Relaxed structures from a DFT study of SiMe3Cl adsorbed on hydroxylated wurtzite ZnO(10-10), with 3.0 terminal OH, 3.0 bridging OH and 3.0 H2O per nm²

They can include metastable forms and reference structures, such as a clean host or a free molecule. Learned potentials proposed many of the starting structures, and made any amorphous part.

A slab (C3ClH41O80SiZn64), relaxed in r2SCAN+rVV10 with the first 88 atoms held:
190
Lattice="12.9027 0 0 0 10.3924 0 0 0 35" pbc="T T F"
H 1.854 4.167 5.003
H 8.318 4.17 5.008
H 1.847 9.373 5
H 8.319 9.37 5.009
H 6.069 4.037 5.57
H 12.515 4.037 5.569
H 6.075 9.238 5.571
H 12.517 9.236 5.568
O 1.286 4.003 5.761
O 5.088 4.026 5.765
O 7.744 4.007 5.762
O 11.533 4.026 5.764
O 1.282 9.206 5.76
O 5.092 9.226 5.764
O 7.747 9.205 5.763
O 11.533 9.224 5.76
H 4.942 3.122 6.176
H 11.389 3.121 6.174
H 4.946 8.321 6.171
H 11.388 8.32 6.169
H 1.544 2.453 6.562
H 7.999 2.456 6.565
H 1.546 7.647 6.561
H 8.002 7.651 6.565
O 4.84 1.925 7.349
O 11.291 1.925 7.347
Zn 1.596 5.087 7.326
Zn 8.048 5.091 7.327
O 4.841 7.121 7.347
O 11.292 7.121 7.347
Zn 1.595 10.286 7.326
Zn 8.048 10.287 7.33
Zn 4.858 0.016 7.388
Zn 11.307 0.016 7.384
O 1.598 1.899 7.387
O 8.049 1.902 7.389
Zn 4.857 5.213 7.388
Zn 11.308 5.212 7.388
O 1.599 7.095 7.386
O 8.051 7.097 7.39
Zn 3.285 2.573 8.286
Zn 6.37 2.577 8.334
Zn 9.738 2.574 8.288
Zn 12.822 2.575 8.333
O 3.223 4.545 8.29
O 9.675 4.546 8.292
Zn 3.287 7.769 8.285
Zn 6.372 7.772 8.333
Zn 9.739 7.77 8.288
Zn 12.823 7.772 8.332
O 3.223 9.742 8.289
O 9.676 9.742 8.292
O 0.008 4.541 8.365
O 6.46 4.542 8.366
O 0.007 9.737 8.365
O 6.46 9.737 8.367
O 3.217 1.942 10.145
O 9.669 1.943 10.146
O 3.217 7.139 10.144
O 9.669 7.139 10.147
O 0 1.941 10.18
O 6.451 1.942 10.181
Zn 0.002 5.164 10.217
Zn 3.221 5.161 10.169
Zn 6.453 5.164 10.218
Zn 9.673 5.161 10.171
O 0 7.138 10.18
O 6.451 7.138 10.181
Zn 0.001 10.359 10.217
Zn 3.221 10.357 10.169
Zn 6.452 10.36 10.218
Zn 9.673 10.357 10.171
Zn 1.617 2.58 11.08
Zn 4.825 2.575 11.082
Zn 8.068 2.58 11.08
Zn 11.278 2.576 11.082
O 1.624 4.546 11.136
O 4.824 4.545 11.131
O 8.075 4.546 11.136
O 11.277 4.545 11.132
Zn 1.617 7.777 11.079
Zn 4.826 7.771 11.081
Zn 8.068 7.777 11.08
Zn 11.279 7.772 11.082
O 1.623 9.742 11.136
O 4.824 9.74 11.131
O 8.075 9.743 11.136
O 11.276 9.74 11.132
O 1.601 1.964 12.953
O 4.846 1.96 12.959
O 8.046 1.964 12.954
O 11.292 1.959 12.955
Zn 1.608 5.191 12.987
Zn 4.844 5.182 12.985
Zn 8.057 5.188 12.991
Zn 11.292 5.184 12.983
O 1.598 7.159 12.951
O 4.845 7.155 12.956
O 8.049 7.158 12.952
O 11.293 7.156 12.956
Zn 1.607 10.388 12.987
Zn 4.845 10.38 12.983
Zn 8.059 10.387 12.989
Zn 11.289 10.38 12.984
Zn 3.221 2.584 13.879
Zn 6.449 2.58 13.927
Zn 9.666 2.583 13.877
Zn 12.899 2.582 13.91
O 0.003 4.559 13.926
O 3.22 4.556 13.9
O 6.452 4.558 13.933
O 9.674 4.555 13.899
Zn 3.218 7.779 13.87
Zn 6.451 7.774 13.918
Zn 9.668 7.78 13.876
Zn 12.899 7.777 13.912
O 0.002 9.754 13.922
O 3.222 9.752 13.896
O 6.454 9.753 13.931
O 9.671 9.753 13.905
Zn 3.299 -0.001 15.736
O 3.217 1.964 15.729
O 9.662 1.958 15.723
Zn 3.299 5.19 15.745
Zn 9.755 5.193 15.745
O 3.21 7.156 15.719
O 9.664 7.157 15.722
O 6.448 1.968 15.808
O 12.896 1.964 15.786
Zn 6.383 5.179 15.799
Zn 12.834 5.188 15.783
O 6.449 7.155 15.795
O 12.897 7.16 15.788
Zn 6.39 10.389 15.789
Zn 9.749 10.387 15.753
Zn 12.83 10.385 15.779
Zn 1.618 2.508 16.746
Zn 4.823 2.636 16.728
Zn 11.265 2.633 16.697
O 1.618 4.514 16.694
O 4.821 4.544 16.735
O 8.08 4.512 16.679
O 11.287 4.541 16.732
Zn 1.619 7.707 16.746
Zn 4.818 7.827 16.687
Zn 11.266 7.828 16.699
O 1.619 9.712 16.68
O 4.831 9.736 16.723
O 8.069 9.709 16.698
O 11.286 9.736 16.732
Zn 8.079 2.509 16.778
Zn 8.074 7.703 16.764
H 1.668 5.064 17.519
H 8.138 5.067 17.503
H 1.661 10.266 17.504
H 8.122 10.262 17.524
H 4.707 0.498 17.867
H 11.197 0.545 17.911
H 11.194 5.739 17.91
H 4.73 5.754 17.934
O 1.901 1.419 18.318
O 4.545 1.393 18.306
O 8.409 1.406 18.324
O 11.049 1.448 18.321
O 1.924 6.64 18.326
O 8.409 6.615 18.314
O 11.05 6.641 18.323
O 4.57 6.663 18.326
H 3.557 1.396 18.48
H 10.06 1.455 18.504
H 3.581 6.678 18.492
H 10.067 6.651 18.518
H 1.313 1.58 19.061
H 7.873 1.651 19.085
H 7.807 6.695 19.06
H 1.335 6.803 19.068
H 3.333 3.464 19.422
Cl 6.625 3.979 19.672
H 3.392 5.076 20.144
C 3.489 4.01 20.354
H 5.166 1.196 20.76
H 2.688 3.728 21.044
Si 5.139 3.627 21.113
C 5.307 1.85 21.622
H 6.293 1.656 22.05
H 5.476 5.828 22.176
H 4.558 1.596 22.376
C 5.51 4.791 22.515
H 6.499 4.602 22.935
H 4.774 4.672 23.314

A slab (C3ClH41O80SiZn64), relaxed in r2SCAN+rVV10 with the first 88 atoms held:
190
Lattice="12.9027 0 0 0 10.3924 0 0 0 35" pbc="T T F"
H 1.854 4.167 5.003
H 8.318 4.17 5.008
H 1.847 9.373 5
H 8.319 9.37 5.009
H 6.069 4.037 5.57
H 12.515 4.037 5.569
H 6.075 9.238 5.571
H 12.517 9.236 5.568
O 1.286 4.003 5.761
O 5.088 4.026 5.765
O 7.744 4.007 5.762
O 11.533 4.026 5.764
O 1.282 9.206 5.76
O 5.092 9.226 5.764
O 7.747 9.205 5.763
O 11.533 9.224 5.76
H 4.942 3.122 6.176
H 11.389 3.121 6.174
H 4.946 8.321 6.171
H 11.388 8.32 6.169
H 1.544 2.453 6.562
H 7.999 2.456 6.565
H 1.546 7.647 6.561
H 8.002 7.651 6.565
O 4.84 1.925 7.349
O 11.291 1.925 7.347
Zn 1.596 5.087 7.326
Zn 8.048 5.091 7.327
O 4.841 7.121 7.347
O 11.292 7.121 7.347
Zn 1.595 10.286 7.326
Zn 8.048 10.287 7.33
Zn 4.858 0.016 7.388
Zn 11.307 0.016 7.384
O 1.598 1.899 7.387
O 8.049 1.902 7.389
Zn 4.857 5.213 7.388
Zn 11.308 5.212 7.388
O 1.599 7.095 7.386
O 8.051 7.097 7.39
Zn 3.285 2.573 8.286
Zn 6.37 2.577 8.334
Zn 9.738 2.574 8.288
Zn 12.822 2.575 8.333
O 3.223 4.545 8.29
O 9.675 4.546 8.292
Zn 3.287 7.769 8.285
Zn 6.372 7.772 8.333
Zn 9.739 7.77 8.288
Zn 12.823 7.772 8.332
O 3.223 9.742 8.289
O 9.676 9.742 8.292
O 0.008 4.541 8.365
O 6.46 4.542 8.366
O 0.007 9.737 8.365
O 6.46 9.737 8.367
O 3.217 1.942 10.145
O 9.669 1.943 10.146
O 3.217 7.139 10.144
O 9.669 7.139 10.147
O 0 1.941 10.18
O 6.451 1.942 10.181
Zn 0.002 5.164 10.217
Zn 3.221 5.161 10.169
Zn 6.453 5.164 10.218
Zn 9.673 5.161 10.171
O 0 7.138 10.18
O 6.451 7.138 10.181
Zn 0.001 10.359 10.217
Zn 3.221 10.357 10.169
Zn 6.452 10.36 10.218
Zn 9.673 10.357 10.171
Zn 1.617 2.58 11.08
Zn 4.825 2.575 11.082
Zn 8.068 2.58 11.08
Zn 11.278 2.576 11.082
O 1.624 4.546 11.136
O 4.824 4.545 11.131
O 8.075 4.546 11.136
O 11.277 4.545 11.132
Zn 1.617 7.777 11.079
Zn 4.826 7.771 11.081
Zn 8.068 7.777 11.08
Zn 11.279 7.772 11.082
O 1.623 9.742 11.136
O 4.824 9.74 11.131
O 8.075 9.743 11.136
O 11.276 9.74 11.132
O 1.599 1.963 12.952
O 4.845 1.959 12.958
O 8.047 1.962 12.953
O 11.293 1.959 12.956
Zn 1.607 5.191 12.987
Zn 4.843 5.184 12.983
Zn 8.059 5.189 12.99
Zn 11.291 5.183 12.984
O 1.597 7.159 12.951
O 4.844 7.157 12.957
O 8.047 7.158 12.952
O 11.292 7.155 12.956
Zn 1.608 10.387 12.988
Zn 4.844 10.379 12.984
Zn 8.059 10.386 12.99
Zn 11.29 10.379 12.984
Zn 3.219 2.583 13.875
Zn 6.45 2.579 13.923
Zn 9.667 2.581 13.878
Zn 12.9 2.58 13.912
O 0.002 4.557 13.925
O 3.221 4.555 13.899
O 6.452 4.557 13.93
O 9.672 4.554 13.902
Zn 3.217 7.781 13.872
Zn 6.451 7.776 13.92
Zn 9.666 7.778 13.878
Zn 12.898 7.775 13.913
O 0.002 9.753 13.924
O 3.222 9.753 13.901
O 6.454 9.755 13.932
O 9.672 9.751 13.903
O 3.212 1.961 15.724
O 9.661 1.954 15.724
Zn 3.296 5.194 15.74
Zn 9.752 5.19 15.748
O 3.208 7.158 15.72
O 9.659 7.154 15.724
Zn 3.3 10.389 15.745
O 6.449 1.966 15.803
O 12.899 1.961 15.787
Zn 6.386 5.187 15.789
Zn 12.831 5.186 15.783
O 6.446 7.16 15.797
O 12.895 7.159 15.789
Zn 6.389 10.384 15.792
Zn 9.749 10.382 15.752
Zn 12.833 10.381 15.782
Zn 4.814 2.629 16.705
Zn 11.267 2.628 16.696
O 1.619 4.515 16.688
O 4.826 4.541 16.73
O 8.073 4.512 16.687
O 11.285 4.536 16.73
Zn 4.816 7.838 16.696
Zn 11.262 7.824 16.702
O 1.619 9.711 16.689
O 4.831 9.745 16.735
O 8.07 9.7 16.695
O 11.286 9.733 16.731
Zn 1.618 2.508 16.753
Zn 8.077 2.51 16.772
Zn 1.617 7.704 16.752
Zn 8.072 7.694 16.779
H 1.662 5.067 17.513
H 8.131 5.074 17.51
H 1.667 10.263 17.513
H 8.128 10.255 17.519
H 4.718 0.537 17.913
H 11.203 0.537 17.906
H 4.685 5.739 17.866
H 11.19 5.738 17.915
O 1.921 1.433 18.326
O 4.564 1.44 18.327
O 8.411 1.404 18.317
O 11.056 1.44 18.319
O 1.91 6.624 18.325
O 4.548 6.638 18.296
O 8.399 6.589 18.318
O 11.037 6.64 18.323
H 10.072 1.446 18.508
H 3.578 1.451 18.511
H 10.049 6.643 18.506
H 3.563 6.665 18.482
H 6.204 4.383 18.875
H 1.336 1.59 19.072
H 7.859 1.581 19.082
H 7.857 6.741 19.101
H 1.334 6.794 19.075
H 6.16 2.897 19.819
C 6.54 3.924 19.807
H 7.633 3.906 19.814
H 3.631 5.322 20.373
Cl 6.577 6.804 21.196
Si 5.875 4.833 21.285
C 4.019 4.872 21.288
H 3.632 3.851 21.356
H 3.635 5.437 22.139
C 6.541 4.112 22.864
H 7.632 4.127 22.873
H 6.216 3.074 22.973
H 6.188 4.669 23.733

A slab (C3ClH41O80SiZn64), relaxed in r2SCAN+rVV10 with the first 88 atoms held:
190
Lattice="12.9027 0 0 0 10.3924 0 0 0 35" pbc="T T F"
H 1.854 4.167 5.003
H 8.318 4.17 5.008
H 1.847 9.373 5
H 8.319 9.37 5.009
H 6.069 4.037 5.57
H 12.515 4.037 5.569
H 6.075 9.238 5.571
H 12.517 9.236 5.568
O 1.286 4.003 5.761
O 5.088 4.026 5.765
O 7.744 4.007 5.762
O 11.533 4.026 5.764
O 1.282 9.206 5.76
O 5.092 9.226 5.764
O 7.747 9.205 5.763
O 11.533 9.224 5.76
H 4.942 3.122 6.176
H 11.389 3.121 6.174
H 4.946 8.321 6.171
H 11.388 8.32 6.169
H 1.544 2.453 6.562
H 7.999 2.456 6.565
H 1.546 7.647 6.561
H 8.002 7.651 6.565
O 4.84 1.925 7.349
O 11.291 1.925 7.347
Zn 1.596 5.087 7.326
Zn 8.048 5.091 7.327
O 4.841 7.121 7.347
O 11.292 7.121 7.347
Zn 1.595 10.286 7.326
Zn 8.048 10.287 7.33
Zn 4.858 0.016 7.388
Zn 11.307 0.016 7.384
O 1.598 1.899 7.387
O 8.049 1.902 7.389
Zn 4.857 5.213 7.388
Zn 11.308 5.212 7.388
O 1.599 7.095 7.386
O 8.051 7.097 7.39
Zn 3.285 2.573 8.286
Zn 6.37 2.577 8.334
Zn 9.738 2.574 8.288
Zn 12.822 2.575 8.333
O 3.223 4.545 8.29
O 9.675 4.546 8.292
Zn 3.287 7.769 8.285
Zn 6.372 7.772 8.333
Zn 9.739 7.77 8.288
Zn 12.823 7.772 8.332
O 3.223 9.742 8.289
O 9.676 9.742 8.292
O 0.008 4.541 8.365
O 6.46 4.542 8.366
O 0.007 9.737 8.365
O 6.46 9.737 8.367
O 3.217 1.942 10.145
O 9.669 1.943 10.146
O 3.217 7.139 10.144
O 9.669 7.139 10.147
O 0 1.941 10.18
O 6.451 1.942 10.181
Zn 0.002 5.164 10.217
Zn 3.221 5.161 10.169
Zn 6.453 5.164 10.218
Zn 9.673 5.161 10.171
O 0 7.138 10.18
O 6.451 7.138 10.181
Zn 0.001 10.359 10.217
Zn 3.221 10.357 10.169
Zn 6.452 10.36 10.218
Zn 9.673 10.357 10.171
Zn 1.617 2.58 11.08
Zn 4.825 2.575 11.082
Zn 8.068 2.58 11.08
Zn 11.278 2.576 11.082
O 1.624 4.546 11.136
O 4.824 4.545 11.131
O 8.075 4.546 11.136
O 11.277 4.545 11.132
Zn 1.617 7.777 11.079
Zn 4.826 7.771 11.081
Zn 8.068 7.777 11.08
Zn 11.279 7.772 11.082
O 1.623 9.742 11.136
O 4.824 9.74 11.131
O 8.075 9.743 11.136
O 11.276 9.74 11.132
O 1.601 1.964 12.954
O 4.844 1.96 12.959
O 8.043 1.964 12.955
O 11.291 1.959 12.955
Zn 1.607 5.191 12.987
Zn 4.843 5.183 12.984
Zn 8.056 5.188 12.991
Zn 11.29 5.184 12.983
O 1.597 7.159 12.951
O 4.844 7.156 12.956
O 8.049 7.158 12.951
O 11.293 7.156 12.956
Zn 1.607 10.388 12.987
Zn 4.844 10.38 12.983
Zn 8.058 10.388 12.99
Zn 11.288 10.38 12.984
Zn 3.22 2.582 13.882
Zn 6.447 2.58 13.929
Zn 9.665 2.583 13.877
Zn 12.898 2.581 13.909
O 0.001 4.558 13.924
O 3.22 4.555 13.897
O 6.451 4.558 13.933
O 9.672 4.556 13.9
Zn 3.217 7.782 13.869
Zn 6.451 7.776 13.917
Zn 9.667 7.78 13.876
Zn 12.899 7.777 13.912
O 0.001 9.753 13.922
O 3.221 9.754 13.898
O 6.453 9.755 13.932
O 9.67 9.752 13.904
Zn 3.298 0.002 15.74
O 3.217 1.967 15.734
O 9.66 1.957 15.723
Zn 3.294 5.189 15.739
Zn 9.752 5.193 15.746
O 3.209 7.154 15.717
O 9.663 7.158 15.723
Zn 6.387 0 15.79
O 6.441 1.972 15.812
O 12.894 1.964 15.785
Zn 6.382 5.178 15.798
Zn 12.829 5.186 15.781
O 6.45 7.154 15.793
O 12.896 7.158 15.789
Zn 9.748 10.386 15.752
Zn 12.83 10.384 15.779
Zn 4.818 2.638 16.743
Zn 11.263 2.631 16.696
O 1.614 4.513 16.69
O 4.816 4.549 16.736
O 8.077 4.511 16.681
O 11.284 4.54 16.732
Zn 1.62 7.706 16.746
Zn 4.817 7.831 16.678
Zn 11.265 7.828 16.699
O 1.618 9.709 16.678
O 4.829 9.737 16.724
O 8.067 9.709 16.695
O 11.285 9.736 16.732
Zn 1.616 2.506 16.751
Zn 8.076 2.508 16.777
Zn 8.072 7.704 16.764
H 1.661 5.067 17.512
H 8.133 5.064 17.507
H 1.655 10.266 17.502
H 8.122 10.264 17.521
H 4.703 0.505 17.888
H 11.195 0.544 17.909
H 4.735 5.748 17.894
H 11.192 5.738 17.91
O 1.88 1.402 18.315
O 4.537 1.4 18.321
O 8.407 1.405 18.322
O 11.048 1.446 18.321
O 1.935 6.632 18.321
O 8.409 6.618 18.315
O 11.049 6.641 18.323
O 4.58 6.652 18.31
H 3.55 1.402 18.485
H 10.06 1.453 18.506
H 3.592 6.668 18.485
H 10.065 6.651 18.518
H 1.279 1.561 19.048
H 7.862 1.631 19.083
H 7.805 6.689 19.059
H 1.356 6.795 19.07
H 3.347 4.462 19.353
Cl 6.603 3.931 19.675
H 3.301 2.875 20.13
C 3.448 3.941 20.306
H 5.156 6.693 20.821
H 2.647 4.292 20.964
Si 5.097 4.254 21.101
C 5.29 6.013 21.664
H 5.37 2.015 22.096
H 6.277 6.181 22.097
H 4.542 6.255 22.424
C 5.414 3.038 22.472
H 6.395 3.195 22.924
H 4.659 3.143 23.256

A slab (C3ClH41O80SiZn64), relaxed in r2SCAN+rVV10 with the first 88 atoms held:
190
Lattice="12.9027 0 0 0 10.3924 0 0 0 35" pbc="T T F"
H 1.854 4.167 5.003
H 8.318 4.17 5.008
H 1.847 9.373 5
H 8.319 9.37 5.009
H 6.069 4.037 5.57
H 12.515 4.037 5.569
H 6.075 9.238 5.571
H 12.517 9.236 5.568
O 1.286 4.003 5.761
O 5.088 4.026 5.765
O 7.744 4.007 5.762
O 11.533 4.026 5.764
O 1.282 9.206 5.76
O 5.092 9.226 5.764
O 7.747 9.205 5.763
O 11.533 9.224 5.76
H 4.942 3.122 6.176
H 11.389 3.121 6.174
H 4.946 8.321 6.171
H 11.388 8.32 6.169
H 1.544 2.453 6.562
H 7.999 2.456 6.565
H 1.546 7.647 6.561
H 8.002 7.651 6.565
O 4.84 1.925 7.349
O 11.291 1.925 7.347
Zn 1.596 5.087 7.326
Zn 8.048 5.091 7.327
O 4.841 7.121 7.347
O 11.292 7.121 7.347
Zn 1.595 10.286 7.326
Zn 8.048 10.287 7.33
Zn 4.858 0.016 7.388
Zn 11.307 0.016 7.384
O 1.598 1.899 7.387
O 8.049 1.902 7.389
Zn 4.857 5.213 7.388
Zn 11.308 5.212 7.388
O 1.599 7.095 7.386
O 8.051 7.097 7.39
Zn 3.285 2.573 8.286
Zn 6.37 2.577 8.334
Zn 9.738 2.574 8.288
Zn 12.822 2.575 8.333
O 3.223 4.545 8.29
O 9.675 4.546 8.292
Zn 3.287 7.769 8.285
Zn 6.372 7.772 8.333
Zn 9.739 7.77 8.288
Zn 12.823 7.772 8.332
O 3.223 9.742 8.289
O 9.676 9.742 8.292
O 0.008 4.541 8.365
O 6.46 4.542 8.366
O 0.007 9.737 8.365
O 6.46 9.737 8.367
O 3.217 1.942 10.145
O 9.669 1.943 10.146
O 3.217 7.139 10.144
O 9.669 7.139 10.147
O 0 1.941 10.18
O 6.451 1.942 10.181
Zn 0.002 5.164 10.217
Zn 3.221 5.161 10.169
Zn 6.453 5.164 10.218
Zn 9.673 5.161 10.171
O 0 7.138 10.18
O 6.451 7.138 10.181
Zn 0.001 10.359 10.217
Zn 3.221 10.357 10.169
Zn 6.452 10.36 10.218
Zn 9.673 10.357 10.171
Zn 1.617 2.58 11.08
Zn 4.825 2.575 11.082
Zn 8.068 2.58 11.08
Zn 11.278 2.576 11.082
O 1.624 4.546 11.136
O 4.824 4.545 11.131
O 8.075 4.546 11.136
O 11.277 4.545 11.132
Zn 1.617 7.777 11.079
Zn 4.826 7.771 11.081
Zn 8.068 7.777 11.08
Zn 11.279 7.772 11.082
O 1.623 9.742 11.136
O 4.824 9.74 11.131
O 8.075 9.743 11.136
O 11.276 9.74 11.132
O 1.597 1.962 12.952
O 4.843 1.959 12.954
O 8.05 1.962 12.951
O 11.295 1.959 12.957
Zn 1.607 5.191 12.988
Zn 4.841 5.184 12.983
Zn 8.059 5.191 12.988
Zn 11.293 5.184 12.984
O 1.597 7.16 12.953
O 4.842 7.157 12.957
O 8.05 7.16 12.953
O 11.295 7.156 12.957
Zn 1.608 10.386 12.99
Zn 4.841 10.379 12.983
Zn 8.059 10.386 12.989
Zn 11.293 10.379 12.984
Zn 3.217 2.584 13.873
Zn 6.449 2.58 13.912
Zn 9.669 2.582 13.876
Zn 12.9 2.58 13.918
O 0.002 4.558 13.927
O 3.221 4.557 13.9
O 6.454 4.558 13.925
O 9.672 4.555 13.901
Zn 3.216 7.779 13.877
Zn 6.449 7.777 13.915
Zn 9.669 7.779 13.878
Zn 12.9 7.776 13.919
O 0.002 9.754 13.929
O 3.222 9.751 13.902
O 6.453 9.754 13.927
O 9.673 9.752 13.903
O 3.214 1.961 15.719
O 9.661 1.959 15.723
Zn 3.298 5.191 15.746
Zn 9.75 5.19 15.745
O 3.209 7.156 15.727
O 9.663 7.155 15.726
Zn 3.305 10.39 15.747
Zn 9.751 10.387 15.748
O 6.447 1.964 15.787
O 12.897 1.963 15.796
Zn 6.384 5.189 15.783
Zn 12.835 5.188 15.786
O 6.446 7.161 15.794
O 12.897 7.162 15.798
Zn 6.383 10.383 15.786
Zn 12.833 10.383 15.787
Zn 4.817 2.635 16.695
Zn 11.266 2.63 16.704
O 1.618 4.51 16.686
O 4.832 4.545 16.73
O 8.07 4.514 16.69
O 11.283 4.539 16.73
Zn 4.814 7.828 16.702
Zn 11.265 7.826 16.711
O 1.621 9.713 16.69
O 4.833 9.736 16.736
O 8.07 9.711 16.692
O 11.282 9.735 16.733
Zn 1.622 2.508 16.762
Zn 8.07 2.507 16.756
Zn 1.621 7.708 16.763
Zn 8.072 7.705 16.76
H 1.67 5.068 17.509
H 8.12 5.069 17.514
H 1.682 10.287 17.504
H 8.116 10.268 17.515
H 11.164 0.545 17.918
H 4.753 0.554 17.915
H 4.733 5.73 17.902
H 11.173 5.717 17.895
O 1.963 1.406 18.3
O 8.363 1.424 18.323
O 11.014 1.449 18.323
O 4.6 1.457 18.32
O 1.923 6.6 18.315
O 4.584 6.632 18.32
O 8.379 6.62 18.325
O 11.03 6.619 18.318
H 3.609 1.463 18.49
H 10.031 1.462 18.514
H 3.602 6.638 18.507
H 10.047 6.635 18.512
H 0.022 9.548 18.969
H 1.48 1.585 19.115
H 7.784 1.589 19.072
H 1.337 6.751 19.061
H 7.805 6.78 19.079
H 3.024 9.595 19.458
H 12.594 8.056 19.861
C 12.742 9.135 19.964
H 11.796 9.554 20.316
H 3.07 8.104 20.407
C 2.901 9.183 20.462
Si 1.212 9.547 21.147
H 3.679 9.612 21.097
Cl 1.102 1.221 21.485
H 0.999 7.64 22.686
C 0.957 8.727 22.794
H 12.888 8.987 23.218
H 1.728 9.025 23.507

A slab (C3ClH41O80SiZn64), relaxed in r2SCAN+rVV10 with the first 88 atoms held:
190
Lattice="12.9027 0 0 0 10.3924 0 0 0 35" pbc="T T F"
H 1.854 4.167 5.003
H 8.318 4.17 5.008
H 1.847 9.373 5
H 8.319 9.37 5.009
H 6.069 4.037 5.57
H 12.515 4.037 5.569
H 6.075 9.238 5.571
H 12.517 9.236 5.568
O 1.286 4.003 5.761
O 5.088 4.026 5.765
O 7.744 4.007 5.762
O 11.533 4.026 5.764
O 1.282 9.206 5.76
O 5.092 9.226 5.764
O 7.747 9.205 5.763
O 11.533 9.224 5.76
H 4.942 3.122 6.176
H 11.389 3.121 6.174
H 4.946 8.321 6.171
H 11.388 8.32 6.169
H 1.544 2.453 6.562
H 7.999 2.456 6.565
H 1.546 7.647 6.561
H 8.002 7.651 6.565
O 4.84 1.925 7.349
O 11.291 1.925 7.347
Zn 1.596 5.087 7.326
Zn 8.048 5.091 7.327
O 4.841 7.121 7.347
O 11.292 7.121 7.347
Zn 1.595 10.286 7.326
Zn 8.048 10.287 7.33
Zn 4.858 0.016 7.388
Zn 11.307 0.016 7.384
O 1.598 1.899 7.387
O 8.049 1.902 7.389
Zn 4.857 5.213 7.388
Zn 11.308 5.212 7.388
O 1.599 7.095 7.386
O 8.051 7.097 7.39
Zn 3.285 2.573 8.286
Zn 6.37 2.577 8.334
Zn 9.738 2.574 8.288
Zn 12.822 2.575 8.333
O 3.223 4.545 8.29
O 9.675 4.546 8.292
Zn 3.287 7.769 8.285
Zn 6.372 7.772 8.333
Zn 9.739 7.77 8.288
Zn 12.823 7.772 8.332
O 3.223 9.742 8.289
O 9.676 9.742 8.292
O 0.008 4.541 8.365
O 6.46 4.542 8.366
O 0.007 9.737 8.365
O 6.46 9.737 8.367
O 3.217 1.942 10.145
O 9.669 1.943 10.146
O 3.217 7.139 10.144
O 9.669 7.139 10.147
O 0 1.941 10.18
O 6.451 1.942 10.181
Zn 0.002 5.164 10.217
Zn 3.221 5.161 10.169
Zn 6.453 5.164 10.218
Zn 9.673 5.161 10.171
O 0 7.138 10.18
O 6.451 7.138 10.181
Zn 0.001 10.359 10.217
Zn 3.221 10.357 10.169
Zn 6.452 10.36 10.218
Zn 9.673 10.357 10.171
Zn 1.617 2.58 11.08
Zn 4.825 2.575 11.082
Zn 8.068 2.58 11.08
Zn 11.278 2.576 11.082
O 1.624 4.546 11.136
O 4.824 4.545 11.131
O 8.075 4.546 11.136
O 11.277 4.545 11.132
Zn 1.617 7.777 11.079
Zn 4.826 7.771 11.081
Zn 8.068 7.777 11.08
Zn 11.279 7.772 11.082
O 1.623 9.742 11.136
O 4.824 9.74 11.131
O 8.075 9.743 11.136
O 11.276 9.74 11.132
O 8.056 1.961 12.949
O 8.055 7.161 12.948
O 1.599 1.959 12.952
O 4.844 1.959 12.951
O 11.293 1.956 12.953
Zn 1.601 5.189 12.989
Zn 4.838 5.19 12.979
Zn 8.065 5.192 12.987
Zn 11.288 5.183 12.984
O 1.601 7.159 12.958
O 4.828 7.163 12.963
O 11.297 7.155 12.956
Zn 1.613 10.38 12.995
Zn 4.833 10.38 12.984
Zn 8.063 10.387 12.99
Zn 11.294 10.376 12.986
Zn 3.218 2.591 13.862
Zn 6.455 2.58 13.9
Zn 9.673 2.582 13.88
Zn 12.897 2.577 13.914
O 3.222 4.566 13.904
O 6.452 4.558 13.912
O 9.671 4.554 13.905
O 12.899 4.554 13.921
Zn 3.206 7.771 13.905
Zn 6.451 7.791 13.889
Zn 9.675 7.777 13.881
Zn 12.9 7.769 13.927
O 0.004 9.746 13.925
O 3.226 9.743 13.921
O 9.673 9.75 13.904
O 6.449 9.767 13.932
O 3.245 1.939 15.698
O 9.663 1.951 15.724
Zn 3.279 5.211 15.749
O 9.665 7.153 15.726
Zn 6.391 0.006 15.789
O 12.886 1.93 15.78
O 6.454 1.976 15.778
Zn 6.399 5.206 15.759
Zn 9.755 5.188 15.756
Zn 12.814 5.193 15.782
O 0.003 7.163 15.803
O 3.196 7.178 15.785
O 6.453 7.176 15.757
Zn 3.316 10.373 15.767
Zn 9.756 10.38 15.753
Zn 12.822 10.354 15.791
Zn 4.825 2.692 16.642
O 1.612 4.436 16.593
Zn 1.626 2.439 16.708
Zn 11.271 2.623 16.703
O 8.062 4.515 16.679
O 11.282 4.528 16.734
O 4.833 4.594 16.717
Zn 8.072 7.709 16.746
Zn 4.841 7.832 16.683
Zn 11.27 7.806 16.736
O 1.617 9.706 16.689
O 8.068 9.713 16.694
O 11.277 9.717 16.742
Zn 8.079 2.514 16.759
Zn 1.611 7.704 16.838
O 4.854 9.755 16.787
H 1.597 4.862 17.482
H 8.099 5.086 17.498
H 8.12 10.268 17.518
H 1.696 10.169 17.554
H 11.183 0.529 17.92
H 4.82 0.696 17.911
H 4.824 5.708 17.877
H 11.15 5.754 18
O 8.37 1.423 18.32
O 11.037 1.436 18.321
O 2.035 1.528 18.344
O 4.638 1.585 18.312
O 4.881 6.622 18.315
O 8.301 6.597 18.301
O 10.943 6.659 18.354
H 10.057 1.45 18.517
H 3.638 1.575 18.483
H 9.956 6.643 18.514
H 4.011 9.464 18.541
Cl 1.481 6.485 18.733
H 4.048 6.774 18.792
H 7.67 6.732 19.013
O 3.321 8.97 19.007
H 7.809 1.605 19.079
H 1.503 1.761 19.109
H 0.81 10.253 20.247
H 0.652 8.526 20.566
Si 3.027 9.21 20.633
H 3.573 1.247 20.839
C 1.192 9.429 20.855
H 5.019 0.259 21.019
H 3.103 6.801 21.216
C 3.954 0.313 21.256
H 4.695 7.548 21.411
C 3.622 7.7 21.553
H 0.951 9.647 21.898
H 3.862 0.372 22.344
H 3.443 7.802 22.627
